Relaxed crystal structures

RaHCl (P4/nmm), relaxed in r2SCAN:
{"group": "P4/nmm", "origin": 2, "cell": {"a": 4.555, "c": 7.398}, "sites": [["Ra", "2c", 0.25, 0.25, 0.2086], ["H", "2a", 0.75, 0.25, 0], ["Cl", "2c", 0.25, 0.25, 0.6554]]}

RaH2 (P4/nmm), relaxed in r2SCAN:
{"group": "P4/nmm", "origin": 2, "cell": {"a": 4.226, "c": 7.02}, "sites": [["Ra", "2c", 0.25, 0.25, 0.236], ["H", "2a", 0.75, 0.25, 0], ["H", "2c", 0.25, 0.25, 0.6464]]}

AcHS (P4/nmm), relaxed in r2SCAN:
{"group": "P4/nmm", "origin": 2, "cell": {"a": 4.243, "c": 6.766}, "sites": [["Ac", "2c", 0.25, 0.25, 0.2212], ["H", "2a", 0.75, 0.25, 0], ["S", "2c", 0.25, 0.25, 0.6715]]}

RaHCl (P4/nmm), relaxed in LDA:
{"group": "P4/nmm", "origin": 2, "cell": {"a": 4.443, "c": 7.1}, "sites": [["Ra", "2c", 0.25, 0.25, 0.2101], ["H", "2a", 0.75, 0.25, 0], ["Cl", "2c", 0.25, 0.25, 0.6612]]}

RaPH (P4/nmm), relaxed in r2SCAN:
{"group": "P4/nmm", "origin": 2, "cell": {"a": 6.017, "c": 3.949}, "sites": [["Ra", "2a", 0.75, 0.25, 0], ["P", "2c", 0.25, 0.25, 0.43], ["H", "2c", 0.25, 0.25, 0.7944]]}
